Relaxed structures: In0.125Al0.875N/Al0.9375Ga0.0625N on GaN(0001)

Each layer is strained to the substrate's lattice, and an alloy is one quasirandom cell.

A superlattice of the two layers (Al43GaIn4N48), relaxed in r2SCAN:
96
Lattice="6.364 0 0 -3.182 5.5114 0 0 0 29.8825" pbc="T T T"
N 1.728 0.859 0.588
N 4.636 0.86 0.588
N 0 3.828 0.631
N 3.182 3.67 0.652
In 0 1.824 1.238
Al 3.182 1.832 1.244
Al -1.603 4.618 1.211
Al 1.602 4.618 1.211
N -1.721 4.685 3.11
N 1.721 4.684 3.11
N 3.182 1.84 3.198
N 0 1.703 3.356
Al 1.598 0.909 3.822
Al 4.766 0.909 3.822
In 0 3.726 3.818
Al 3.182 3.697 3.754
N 1.602 0.902 5.738
N 4.762 0.902 5.738
N 3.182 3.678 5.685
N 0 3.674 5.947
Al 0 1.81 6.33
Al 3.182 1.843 6.282
Al -1.613 4.592 6.342
Al 1.613 4.592 6.342
N 0 1.822 8.247
N 3.182 1.852 8.175
N -1.617 4.593 8.224
N 1.617 4.593 8.224
Al 0 3.696 8.743
Al 1.617 0.913 8.758
Al 4.747 0.913 8.758
Al 3.182 3.665 8.798
N 1.731 0.857 10.631
N 4.633 0.857 10.631
N 3.182 3.662 10.705
N 0 3.823 10.652
Al -1.599 4.612 11.247
Al 1.599 4.612 11.247
In 0 1.822 11.273
Al 3.182 1.827 11.293
N -1.72 4.678 13.148
N 1.72 4.678 13.148
N 3.182 1.836 13.241
N 0 1.698 13.395
Al 3.182 3.691 13.796
Al 1.6 0.903 13.861
Al 4.764 0.903 13.861
In 0 3.721 13.859
N 3.182 3.672 15.736
N 1.606 0.895 15.773
N 4.758 0.895 15.773
N 0 3.671 15.986
Al 3.182 1.832 16.334
Al 0 1.802 16.351
Al -1.61 4.59 16.387
Al 1.61 4.59 16.387
N 0 1.811 18.248
N 3.182 1.836 18.239
N -1.61 4.592 18.273
N 1.61 4.592 18.273
Al 1.59 0.915 18.81
Al 4.774 0.915 18.81
Al 0 3.662 18.773
Al 3.182 3.666 18.828
N 1.592 0.919 20.7
N 4.772 0.919 20.7
N 0 3.666 20.679
N 3.182 3.666 20.717
Al 0 1.837 21.249
Al -1.583 4.59 21.241
Al 1.583 4.59 21.241
Al 3.182 1.828 21.256
N 3.182 1.793 23.145
N -1.552 4.614 23.134
N 1.552 4.614 23.134
N 0 1.838 23.151
Al 1.587 0.918 23.708
Al 4.777 0.918 23.708
Al 0 3.672 23.708
Ga 3.182 3.677 23.7
N 1.586 0.921 25.609
N 4.777 0.921 25.609
N 0 3.674 25.608
N 3.182 3.679 25.649
Al 0 1.842 26.177
Al 3.182 1.839 26.152
Al -1.589 4.595 26.165
Al 1.589 4.595 26.165
N 3.182 1.849 28.035
N 0 1.846 28.09
N -1.595 4.593 28.054
N 1.595 4.593 28.054
Al 1.617 0.916 28.596
Al 4.747 0.916 28.596
Al 0 3.705 28.619
Al 3.182 3.673 28.616

A superlattice of the two layers (Al44GaIn3N48), relaxed in r2SCAN:
96
Lattice="6.364 0 0 -3.182 5.5114 0 0 0 29.8825" pbc="T T T"
N 0 1.689 0.63
N -1.718 4.669 0.627
N 1.718 4.669 0.627
N 3.182 1.837 0.704
Al 1.579 0.913 1.266
Al 4.786 0.913 1.266
In 0 3.674 1.275
Al 3.182 3.69 1.259
N 1.584 0.921 3.194
N 4.78 0.921 3.194
N 3.182 3.683 3.178
N 0 3.676 3.41
Al 3.182 1.846 3.746
Al 0 1.822 3.829
Al -1.613 4.604 3.809
Al 1.613 4.604 3.809
N 3.182 1.854 5.648
N 0 1.831 5.74
N -1.613 4.603 5.698
N 1.613 4.603 5.698
Al 1.619 0.919 6.246
Al 4.745 0.919 6.246
Al 0 3.707 6.231
Al 3.182 3.672 6.271
N 1.731 0.863 8.122
N 4.634 0.863 8.122
N 0 3.831 8.142
N 3.182 3.668 8.187
Al -1.6 4.618 8.742
Al 1.6 4.618 8.742
In 0 1.831 8.77
Al 3.182 1.834 8.788
N -1.72 4.681 10.648
N 1.72 4.681 10.648
N 3.182 1.839 10.742
N 0 1.701 10.895
Al 3.182 3.694 11.302
Al 1.6 0.906 11.364
Al 4.764 0.906 11.364
In 0 3.724 11.367
N 3.182 3.673 13.247
N 1.606 0.896 13.285
N 4.758 0.896 13.285
N 0 3.672 13.497
Al 3.182 1.833 13.848
Al 0 1.803 13.868
Al -1.61 4.591 13.903
Al 1.61 4.591 13.903
N 0 1.811 15.771
N 3.182 1.835 15.759
N -1.609 4.591 15.793
N 1.609 4.591 15.793
Al 1.59 0.915 16.336
Al 4.774 0.915 16.336
Al 0 3.662 16.3
Al 3.182 3.665 16.352
N 1.592 0.917 18.232
N 4.772 0.917 18.232
N 0 3.664 18.212
N 3.182 3.664 18.246
Al 0 1.835 18.787
Al 3.182 1.827 18.793
Al -1.584 4.588 18.777
Al 1.584 4.588 18.777
N 0 1.834 20.697
N 3.182 1.791 20.688
N -1.554 4.609 20.677
N 1.554 4.609 20.677
Al 1.589 0.913 21.257
Al 4.775 0.913 21.257
Al 0 3.67 21.257
Ga 3.182 3.673 21.256
N 1.589 0.914 23.163
N 4.775 0.914 23.163
N 0 3.671 23.162
N 3.182 3.673 23.219
Al 0 1.835 23.723
Al 3.182 1.828 23.722
Al -1.584 4.592 23.734
Al 1.584 4.592 23.734
N 0 1.837 25.627
N 3.182 1.831 25.616
N -1.585 4.591 25.634
N 1.585 4.591 25.634
Al 1.596 0.92 26.177
Al 4.768 0.92 26.177
Al 0 3.671 26.199
Al 3.182 3.666 26.172
N 1.6 0.924 28.07
N 4.764 0.924 28.07
N 0 3.672 28.113
N 3.182 3.663 28.068
Al 0 1.812 28.629
Al -1.613 4.605 28.626
Al 1.613 4.605 28.626
Al 3.182 1.837 28.656
